Relaxed structures from a DFT study of H at the Σ17 (410)[001] symmetric tilt grain boundary in fcc Cu

They can include metastable forms and reference structures, such as a clean host or a free molecule. Learned potentials proposed many of the starting structures, and made any amorphous part.

A slab (Cu161H), relaxed in r2SCAN with the first 27 atoms held:
162
Lattice="5.3635 -7.3714 0 5.3635 7.3714 0 0 0 35.94" pbc="T T F"
Cu 3.577 -2.036 16.774
Cu 7.152 -2.036 16.774
Cu 5.364 5.335 16.774
Cu 1.789 -0.191 17.088
Cu 5.364 -0.191 17.088
Cu 8.94 -0.191 17.088
Cu 5.364 -5.777 17.466
Cu 3.577 1.594 17.466
Cu 7.152 1.594 17.466
Cu 3.577 -4.198 18.611
Cu 7.152 -4.198 18.611
Cu 1.789 -2.352 18.621
Cu 5.364 -2.352 18.621
Cu 8.94 -2.352 18.621
Cu 3.577 -0.542 18.62
Cu 7.152 -0.542 18.62
Cu 5.364 3.173 18.611
Cu 5.364 6.829 18.62
Cu 5.364 -5.769 19.77
Cu 3.577 1.602 19.77
Cu 7.152 1.602 19.77
Cu 1.789 -0.186 20.148
Cu 5.364 -0.186 20.148
Cu 8.94 -0.186 20.148
Cu 3.577 -2.028 20.471
Cu 7.152 -2.028 20.471
Cu 5.364 5.343 20.471
Cu 5.373 -6.65 6.473
Cu 3.587 0.721 6.472
Cu 7.161 0.722 6.472
Cu 1.798 2.409 6.861
Cu 5.374 2.409 6.86
Cu 8.949 2.41 6.86
Cu 5.373 -3.243 7.255
Cu 3.585 4.129 7.255
Cu 7.161 4.129 7.254
Cu 3.586 -1.517 7.616
Cu 7.162 -1.517 7.617
Cu 5.374 5.854 7.616
Cu 1.798 0.188 8.031
Cu 5.373 0.189 8.032
Cu 8.949 0.189 8.032
Cu 5.373 -5.394 8.53
Cu 3.586 1.977 8.53
Cu 7.161 1.977 8.53
Cu 3.586 -3.641 8.946
Cu 7.162 -3.641 8.947
Cu 5.374 3.731 8.946
Cu 1.799 -1.916 9.366
Cu 5.375 -1.916 9.366
Cu 8.951 -1.916 9.366
Cu 3.586 -0.196 9.805
Cu 7.162 -0.195 9.805
Cu 5.374 7.176 9.804
Cu 1.798 1.533 10.244
Cu 5.373 1.534 10.244
Cu 8.949 1.534 10.244
Cu 5.374 -4.102 10.678
Cu 3.586 3.27 10.678
Cu 7.162 3.27 10.677
Cu 3.586 -2.369 11.11
Cu 7.162 -2.369 11.11
Cu 5.373 5.002 11.11
Cu 1.796 -0.636 11.543
Cu 5.372 -0.636 11.543
Cu 8.947 -0.636 11.543
Cu 5.37 -6.271 11.989
Cu 3.583 1.101 11.989
Cu 7.158 1.101 11.99
Cu 3.582 -4.54 12.421
Cu 7.158 -4.54 12.42
Cu 5.371 2.832 12.421
Cu 5.369 -2.812 12.841
Cu 3.582 4.559 12.842
Cu 7.157 4.559 12.841
Cu 3.58 -1.081 13.273
Cu 7.156 -1.081 13.274
Cu 5.368 6.29 13.274
Cu 1.791 0.662 13.715
Cu 5.367 0.662 13.715
Cu 8.943 0.662 13.716
Cu 5.367 -4.96 14.171
Cu 3.579 2.411 14.17
Cu 7.155 2.412 14.172
Cu 3.579 -3.24 14.59
Cu 7.153 -3.24 14.589
Cu 5.367 4.131 14.591
Cu 1.791 -1.538 15.007
Cu 5.366 -1.538 15.007
Cu 8.942 -1.538 15.008
Cu 5.366 -7.165 15.417
Cu 3.578 0.207 15.416
Cu 7.153 0.207 15.416
Cu 1.79 2.018 15.877
Cu 5.365 2.017 15.877
Cu 8.941 2.017 15.878
Cu 5.365 -3.649 16.421
Cu 3.577 3.722 16.418
Cu 7.152 3.722 16.418
Cu 5.366 -3.643 20.82
Cu 3.577 3.73 20.824
Cu 7.15 3.729 20.82
Cu 1.79 2.026 21.355
Cu 5.363 2.022 21.357
Cu 8.94 2.023 21.357
Cu 5.367 -7.158 21.82
Cu 3.578 0.212 21.822
Cu 7.15 0.214 21.821
Cu 1.791 -1.533 22.236
Cu 5.364 -1.532 22.232
Cu 8.941 -1.53 22.235
Cu 3.578 -3.234 22.641
Cu 7.151 -3.231 22.649
Cu 5.367 4.137 22.651
Cu 5.368 -4.952 23.064
Cu 3.578 2.421 23.065
Cu 7.146 2.423 23.059
Cu 1.798 0.672 23.515
Cu 5.361 0.667 23.525
Cu 8.941 0.673 23.513
Cu 3.584 -1.077 23.973
Cu 7.147 -1.071 23.969
Cu 5.374 6.299 23.964
Cu 5.364 -2.803 24.4
Cu 3.58 4.57 24.399
Cu 7.169 4.568 24.405
Cu 3.578 -4.523 24.804
Cu 7.161 -4.525 24.815
Cu 5.359 2.848 24.823
Cu 5.379 -6.258 25.236
Cu 3.583 1.113 25.249
Cu 7.148 1.122 25.233
Cu 1.813 -0.621 25.697
Cu 5.36 -0.641 25.726
Cu 8.946 -0.625 25.68
Cu 7.148 -2.358 26.139
Cu 5.382 5.014 26.125
Cu 3.594 -2.358 26.173
Cu 5.374 -4.082 26.554
Cu 3.564 3.309 26.581
Cu 7.146 3.292 26.567
Cu 1.807 1.585 26.985
Cu 5.355 1.573 26.976
Cu 8.948 1.56 26.95
Cu 7.153 -0.169 27.379
Cu 5.385 7.193 27.384
Cu 3.589 -0.221 27.468
Cu 1.827 -1.954 27.914
Cu 8.962 -1.953 27.859
Cu 5.309 -1.978 27.994
Cu 3.552 -3.724 28.264
Cu 5.377 3.708 28.314
Cu 7.136 -3.675 28.375
Cu 5.351 -5.417 28.663
Cu 3.58 1.975 28.663
Cu 7.159 1.966 28.668
Cu 1.782 0.272 29.046
Cu 5.385 0.304 29.052
Cu 8.935 0.265 29.054
H 6.138 -2.706 29.41
Cu 7.201 -1.41 29.443
Cu 5.345 5.951 29.433

A slab (Cu161), relaxed in r2SCAN with the first 27 atoms held:
161
Lattice="5.3635 -7.3714 0 5.3635 7.3714 0 0 0 35.94" pbc="T T F"
Cu 3.577 -2.036 16.774
Cu 7.152 -2.036 16.774
Cu 5.364 5.335 16.774
Cu 1.789 -0.192 17.088
Cu 5.364 -0.192 17.088
Cu 8.94 -0.192 17.088
Cu 5.364 -5.778 17.466
Cu 3.577 1.594 17.466
Cu 7.152 1.594 17.466
Cu 3.577 -4.199 18.61
Cu 7.152 -4.199 18.61
Cu 1.789 -2.353 18.621
Cu 5.364 -2.353 18.621
Cu 8.94 -2.353 18.621
Cu 3.577 -0.543 18.62
Cu 7.152 -0.543 18.62
Cu 5.364 3.173 18.61
Cu 5.364 6.829 18.62
Cu 5.364 -5.77 19.77
Cu 3.577 1.602 19.77
Cu 7.152 1.602 19.77
Cu 1.789 -0.186 20.148
Cu 5.364 -0.186 20.148
Cu 8.94 -0.186 20.148
Cu 3.577 -2.029 20.471
Cu 7.152 -2.029 20.471
Cu 5.364 5.343 20.471
Cu 5.372 -6.667 6.477
Cu 3.585 0.703 6.477
Cu 7.16 0.704 6.477
Cu 1.797 2.391 6.864
Cu 5.373 2.391 6.864
Cu 8.948 2.391 6.864
Cu 5.372 -3.26 7.258
Cu 3.584 4.111 7.259
Cu 7.16 4.111 7.259
Cu 3.585 -1.534 7.621
Cu 7.16 -1.534 7.621
Cu 5.373 5.837 7.621
Cu 1.797 0.172 8.035
Cu 5.372 0.172 8.036
Cu 8.947 0.172 8.036
Cu 5.372 -5.411 8.534
Cu 3.585 1.961 8.534
Cu 7.16 1.961 8.534
Cu 3.585 -3.657 8.95
Cu 7.16 -3.657 8.95
Cu 5.373 3.715 8.95
Cu 1.798 -1.932 9.369
Cu 5.374 -1.932 9.37
Cu 8.949 -1.931 9.369
Cu 3.585 -0.21 9.809
Cu 7.161 -0.21 9.808
Cu 5.373 7.161 9.808
Cu 1.797 1.52 10.248
Cu 5.373 1.52 10.248
Cu 8.948 1.52 10.248
Cu 5.373 -4.115 10.681
Cu 3.585 3.257 10.681
Cu 7.161 3.257 10.681
Cu 3.585 -2.382 11.113
Cu 7.161 -2.382 11.113
Cu 5.372 4.99 11.113
Cu 1.795 -0.648 11.545
Cu 5.371 -0.648 11.546
Cu 8.947 -0.648 11.545
Cu 5.37 -6.281 11.991
Cu 3.582 1.09 11.992
Cu 7.158 1.09 11.992
Cu 3.582 -4.55 12.423
Cu 7.158 -4.55 12.423
Cu 5.37 2.822 12.423
Cu 5.368 -2.822 12.844
Cu 7.156 4.55 12.844
Cu 3.581 4.55 12.845
Cu 3.58 -1.089 13.274
Cu 7.156 -1.089 13.276
Cu 5.367 6.282 13.276
Cu 1.791 0.655 13.716
Cu 5.367 0.655 13.716
Cu 8.943 0.654 13.717
Cu 5.367 -4.967 14.172
Cu 3.579 2.405 14.172
Cu 7.155 2.405 14.172
Cu 3.578 -3.246 14.592
Cu 7.153 -3.246 14.592
Cu 5.366 4.126 14.592
Cu 1.791 -1.543 15.008
Cu 5.365 -1.543 15.008
Cu 8.941 -1.543 15.009
Cu 5.366 -7.169 15.418
Cu 3.578 0.203 15.417
Cu 7.153 0.203 15.418
Cu 1.79 2.014 15.878
Cu 5.365 2.014 15.878
Cu 8.941 2.014 15.878
Cu 5.365 -3.65 16.42
Cu 3.577 3.721 16.419
Cu 7.152 3.721 16.419
Cu 5.365 -3.643 20.82
Cu 3.577 3.73 20.821
Cu 7.152 3.729 20.82
Cu 1.79 2.026 21.354
Cu 5.365 2.026 21.354
Cu 8.941 2.023 21.356
Cu 5.366 -7.159 21.82
Cu 3.578 0.213 21.821
Cu 7.152 0.213 21.82
Cu 1.791 -1.532 22.234
Cu 5.365 -1.532 22.234
Cu 8.941 -1.53 22.234
Cu 3.578 -3.235 22.644
Cu 7.152 -3.231 22.648
Cu 5.367 4.139 22.649
Cu 5.368 -4.951 23.063
Cu 3.579 2.424 23.064
Cu 7.154 2.421 23.062
Cu 1.796 0.674 23.514
Cu 5.364 0.675 23.513
Cu 8.943 0.673 23.516
Cu 3.582 -1.074 23.969
Cu 7.152 -1.069 23.968
Cu 5.373 6.301 23.968
Cu 5.366 -2.803 24.402
Cu 3.582 4.572 24.398
Cu 7.163 4.568 24.401
Cu 3.584 -4.523 24.812
Cu 7.159 -4.524 24.817
Cu 5.372 2.849 24.817
Cu 5.378 -6.253 25.243
Cu 3.584 1.117 25.246
Cu 7.154 1.119 25.243
Cu 1.808 -0.622 25.693
Cu 5.36 -0.622 25.695
Cu 8.948 -0.625 25.69
Cu 7.154 -2.355 26.133
Cu 5.379 5.016 26.134
Cu 3.585 -2.352 26.155
Cu 5.376 -4.075 26.569
Cu 3.585 3.301 26.562
Cu 7.157 3.297 26.57
Cu 1.807 1.574 26.98
Cu 5.361 1.574 26.979
Cu 8.948 1.56 26.964
Cu 7.151 -0.181 27.392
Cu 5.381 7.191 27.392
Cu 3.584 -0.214 27.459
Cu 1.834 -1.954 27.912
Cu 5.334 -1.954 27.914
Cu 8.948 -1.972 27.885
Cu 3.584 -3.698 28.268
Cu 7.147 -3.666 28.312
Cu 5.386 3.705 28.312
Cu 5.366 -5.397 28.669
Cu 3.585 1.976 28.659
Cu 7.166 1.973 28.668
Cu 1.786 0.271 29.046
Cu 5.383 0.271 29.047
Cu 8.948 0.259 29.058
Cu 7.172 -1.431 29.434
Cu 5.36 5.941 29.434

A slab (Cu162H), relaxed in r2SCAN with the first 27 atoms held:
163
Lattice="5.3635 -7.3714 0 5.3635 7.3714 0 0 0 35.94" pbc="T T F"
Cu 3.577 -2.036 16.774
Cu 7.152 -2.036 16.774
Cu 5.364 5.335 16.774
Cu 1.789 -0.191 17.088
Cu 5.364 -0.191 17.088
Cu 8.94 -0.191 17.088
Cu 5.364 -5.777 17.466
Cu 3.577 1.594 17.466
Cu 7.152 1.594 17.466
Cu 3.577 -4.198 18.611
Cu 7.152 -4.198 18.611
Cu 1.789 -2.352 18.621
Cu 5.364 -2.352 18.621
Cu 8.94 -2.352 18.621
Cu 3.577 -0.542 18.62
Cu 7.152 -0.542 18.62
Cu 5.364 3.173 18.611
Cu 5.364 6.829 18.62
Cu 5.364 -5.769 19.77
Cu 3.577 1.602 19.77
Cu 7.152 1.602 19.77
Cu 1.789 -0.186 20.148
Cu 5.364 -0.186 20.148
Cu 8.94 -0.186 20.148
Cu 3.577 -2.028 20.471
Cu 7.152 -2.028 20.471
Cu 5.364 5.343 20.471
Cu 5.389 -6.635 6.473
H 4.52 -0.608 6.504
Cu 3.525 0.737 6.469
Cu 7.233 0.746 6.455
Cu 3.611 -4.935 6.862
Cu 1.803 2.428 6.865
Cu 5.377 2.417 6.856
Cu 3.6 4.115 7.25
Cu 5.395 -3.23 7.265
Cu 7.154 4.116 7.251
Cu 3.567 -1.532 7.564
Cu 7.22 -1.523 7.621
Cu 5.382 5.858 7.616
Cu 5.388 0.151 7.944
Cu 8.972 0.202 8.042
Cu 1.77 0.212 8.068
Cu 5.373 -5.376 8.539
Cu 3.585 1.985 8.54
Cu 7.158 1.965 8.521
Cu 3.582 -3.629 8.947
Cu 5.378 3.726 8.95
Cu 7.167 -3.63 8.958
Cu 1.809 -1.913 9.353
Cu 5.378 -1.916 9.38
Cu 8.968 -1.919 9.369
Cu 3.589 -0.199 9.796
Cu 7.154 -0.201 9.785
Cu 5.372 7.182 9.82
Cu 5.371 1.513 10.215
Cu 8.946 1.539 10.245
Cu 1.802 1.541 10.255
Cu 5.375 -4.1 10.686
Cu 3.592 3.274 10.685
Cu 7.159 3.263 10.675
Cu 3.583 -2.368 11.11
Cu 7.169 -2.366 11.119
Cu 5.384 5.004 11.109
Cu 1.798 -0.635 11.542
Cu 5.373 -0.636 11.547
Cu 8.943 -0.635 11.539
Cu 5.371 -6.267 11.996
Cu 3.587 1.099 11.987
Cu 7.155 1.097 11.983
Cu 3.58 -4.539 12.419
Cu 7.162 -4.537 12.425
Cu 5.373 2.824 12.411
Cu 5.37 -2.811 12.842
Cu 3.59 4.56 12.845
Cu 7.157 4.559 12.842
Cu 3.58 -1.08 13.272
Cu 7.158 -1.081 13.278
Cu 5.368 6.292 13.272
Cu 1.794 0.664 13.715
Cu 5.369 0.663 13.718
Cu 8.942 0.663 13.712
Cu 5.367 -4.957 14.173
Cu 3.583 2.411 14.171
Cu 7.155 2.41 14.169
Cu 3.579 -3.241 14.59
Cu 7.157 -3.24 14.591
Cu 5.369 4.128 14.589
Cu 1.791 -1.538 15.006
Cu 5.366 -1.539 15.008
Cu 8.944 -1.536 15.009
Cu 5.367 -7.164 15.416
Cu 3.579 0.205 15.415
Cu 7.154 0.206 15.418
Cu 1.79 2.017 15.878
Cu 5.367 2.018 15.88
Cu 8.941 2.016 15.877
Cu 5.366 -3.648 16.422
Cu 3.577 3.722 16.418
Cu 7.154 3.723 16.42
Cu 5.364 -3.642 20.821
Cu 3.576 3.729 20.822
Cu 7.152 3.729 20.821
Cu 1.79 2.025 21.356
Cu 5.365 2.025 21.357
Cu 8.94 2.025 21.356
Cu 5.365 -7.158 21.82
Cu 3.577 0.213 21.82
Cu 7.152 0.213 21.82
Cu 1.789 -1.532 22.236
Cu 5.364 -1.532 22.236
Cu 8.94 -1.532 22.237
Cu 3.576 -3.234 22.648
Cu 7.151 -3.233 22.649
Cu 5.364 4.138 22.649
Cu 5.365 -4.95 23.064
Cu 3.577 2.421 23.065
Cu 7.153 2.421 23.065
Cu 1.791 0.673 23.515
Cu 5.366 0.674 23.516
Cu 8.942 0.673 23.515
Cu 3.579 -1.072 23.969
Cu 7.154 -1.072 23.968
Cu 5.367 6.3 23.968
Cu 5.367 -2.804 24.405
Cu 3.58 4.567 24.405
Cu 7.156 4.568 24.405
Cu 3.581 -4.525 24.817
Cu 7.156 -4.525 24.817
Cu 5.369 2.847 24.817
Cu 5.369 -6.252 25.244
Cu 3.581 1.12 25.245
Cu 7.157 1.119 25.244
Cu 1.794 -0.624 25.693
Cu 5.369 -0.623 25.694
Cu 8.945 -0.624 25.693
Cu 3.582 -2.36 26.143
Cu 7.157 -2.36 26.142
Cu 5.37 5.012 26.142
Cu 5.37 -4.078 26.575
Cu 3.582 3.293 26.575
Cu 7.158 3.293 26.575
Cu 1.793 1.575 26.983
Cu 5.369 1.575 26.983
Cu 8.944 1.575 26.983
Cu 3.581 -0.176 27.4
Cu 7.157 -0.177 27.4
Cu 5.369 7.195 27.4
Cu 1.793 -1.969 27.906
Cu 5.369 -1.969 27.906
Cu 8.944 -1.969 27.905
Cu 3.581 -3.678 28.325
Cu 7.157 -3.678 28.326
Cu 5.369 3.694 28.325
Cu 5.369 -5.401 28.682
Cu 3.581 1.97 28.682
Cu 7.157 1.97 28.681
Cu 1.794 0.256 29.071
Cu 5.369 0.256 29.071
Cu 8.945 0.256 29.07
Cu 3.581 -1.43 29.459
Cu 7.156 -1.43 29.459
Cu 5.369 5.941 29.459

A slab (Cu162H), relaxed in r2SCAN with the first 27 atoms held:
163
Lattice="5.3635 -7.3714 0 5.3635 7.3714 0 0 0 35.94" pbc="T T F"
Cu 3.577 -2.036 16.774
Cu 7.152 -2.036 16.774
Cu 5.364 5.335 16.774
Cu 1.789 -0.191 17.088
Cu 5.364 -0.191 17.088
Cu 8.94 -0.191 17.088
Cu 5.364 -5.777 17.466
Cu 3.577 1.594 17.466
Cu 7.152 1.594 17.466
Cu 3.577 -4.198 18.611
Cu 7.152 -4.198 18.611
Cu 1.789 -2.352 18.621
Cu 5.364 -2.352 18.621
Cu 8.94 -2.352 18.621
Cu 3.577 -0.542 18.62
Cu 7.152 -0.542 18.62
Cu 5.364 3.173 18.611
Cu 5.364 6.829 18.62
Cu 5.364 -5.769 19.77
Cu 3.577 1.602 19.77
Cu 7.152 1.602 19.77
Cu 1.789 -0.186 20.148
Cu 5.364 -0.186 20.148
Cu 8.94 -0.186 20.148
Cu 3.577 -2.028 20.471
Cu 7.152 -2.028 20.471
Cu 5.364 5.343 20.471
Cu 5.374 -6.651 6.474
Cu 3.587 0.72 6.474
Cu 7.162 0.721 6.474
Cu 1.799 2.408 6.862
Cu 5.374 2.409 6.862
Cu 8.95 2.409 6.862
Cu 5.374 -3.243 7.256
Cu 3.586 4.128 7.257
Cu 7.162 4.128 7.256
Cu 3.587 -1.518 7.618
Cu 7.162 -1.517 7.618
Cu 5.374 5.854 7.618
Cu 1.798 0.188 8.032
Cu 5.374 0.188 8.033
Cu 8.95 0.188 8.033
Cu 5.374 -5.395 8.531
Cu 3.586 1.977 8.531
Cu 7.162 1.977 8.53
Cu 3.587 -3.641 8.947
Cu 7.162 -3.641 8.948
Cu 5.374 3.73 8.947
Cu 1.8 -1.917 9.367
Cu 5.375 -1.916 9.367
Cu 8.951 -1.916 9.367
Cu 3.587 -0.196 9.806
Cu 7.162 -0.195 9.806
Cu 5.374 7.176 9.806
Cu 1.798 1.533 10.245
Cu 5.374 1.533 10.245
Cu 8.95 1.533 10.245
Cu 5.374 -4.102 10.679
Cu 3.587 3.27 10.679
Cu 7.162 3.269 10.678
Cu 3.586 -2.369 11.111
Cu 7.162 -2.369 11.11
Cu 5.374 5.002 11.11
Cu 1.797 -0.636 11.543
Cu 5.372 -0.636 11.544
Cu 8.948 -0.636 11.544
Cu 5.371 -6.27 11.99
Cu 3.583 1.101 11.989
Cu 7.159 1.101 11.991
Cu 3.583 -4.54 12.421
Cu 7.159 -4.54 12.42
Cu 5.371 2.831 12.421
Cu 5.369 -2.812 12.842
Cu 3.582 4.559 12.842
Cu 7.157 4.559 12.842
Cu 3.581 -1.081 13.274
Cu 7.156 -1.081 13.273
Cu 5.369 6.291 13.274
Cu 1.792 0.663 13.716
Cu 5.367 0.663 13.716
Cu 8.944 0.662 13.716
Cu 5.368 -4.96 14.171
Cu 3.579 2.412 14.171
Cu 7.155 2.412 14.172
Cu 3.579 -3.24 14.591
Cu 7.155 -3.24 14.59
Cu 5.366 4.131 14.59
Cu 1.791 -1.538 15.008
Cu 5.367 -1.538 15.007
Cu 8.942 -1.538 15.007
Cu 5.366 -7.165 15.417
Cu 3.578 0.207 15.417
Cu 7.154 0.207 15.416
Cu 1.79 2.018 15.878
Cu 5.365 2.018 15.878
Cu 8.941 2.017 15.877
Cu 5.365 -3.648 16.419
Cu 3.577 3.723 16.42
Cu 7.153 3.723 16.42
Cu 5.364 -3.642 20.822
Cu 3.577 3.729 20.823
Cu 7.152 3.73 20.819
Cu 1.79 2.025 21.354
Cu 5.365 2.024 21.356
Cu 8.941 2.025 21.357
Cu 5.364 -7.158 21.82
Cu 3.578 0.213 21.82
Cu 7.153 0.211 21.823
Cu 1.79 -1.531 22.235
Cu 5.364 -1.532 22.234
Cu 8.942 -1.531 22.234
Cu 3.576 -3.233 22.647
Cu 7.154 -3.233 22.645
Cu 5.367 4.139 22.646
Cu 5.366 -4.952 23.063
Cu 3.58 2.42 23.063
Cu 7.154 2.42 23.061
Cu 1.792 0.673 23.514
Cu 5.373 0.671 23.517
Cu 8.938 0.671 23.516
Cu 3.581 -1.071 23.969
Cu 7.156 -1.077 23.975
Cu 5.368 6.3 23.969
Cu 5.368 -2.803 24.397
Cu 3.583 4.568 24.397
Cu 7.158 4.567 24.403
Cu 3.579 -4.527 24.812
Cu 7.158 -4.518 24.807
Cu 5.376 2.845 24.812
Cu 5.361 -6.254 25.239
Cu 3.593 1.117 25.24
Cu 7.159 1.125 25.258
Cu 1.796 -0.632 25.691
Cu 5.378 -0.628 25.692
Cu 8.941 -0.629 25.692
Cu 3.587 -2.364 26.137
Cu 5.37 5.007 26.139
Cu 7.16 -2.375 26.159
Cu 5.372 -4.08 26.564
Cu 3.585 3.292 26.564
Cu 7.161 3.298 26.579
Cu 1.796 1.558 26.922
Cu 5.356 1.58 26.995
Cu 8.964 1.58 26.994
Cu 3.587 -0.183 27.389
Cu 7.161 -0.173 27.398
Cu 5.371 7.19 27.389
Cu 1.796 -1.953 27.907
Cu 5.377 -1.976 27.907
Cu 8.944 -1.974 27.907
Cu 3.589 -3.677 28.32
Cu 5.369 3.695 28.32
Cu 7.16 -3.68 28.362
Cu 5.391 -5.393 28.707
Cu 3.566 1.978 28.707
Cu 7.159 1.97 28.681
Cu 1.799 0.273 29.095
Cu 5.363 0.259 29.064
Cu 8.958 0.261 29.066
H 1.808 2.108 29.293
Cu 3.584 -1.425 29.453
Cu 7.16 -1.407 29.46
Cu 5.373 5.947 29.452
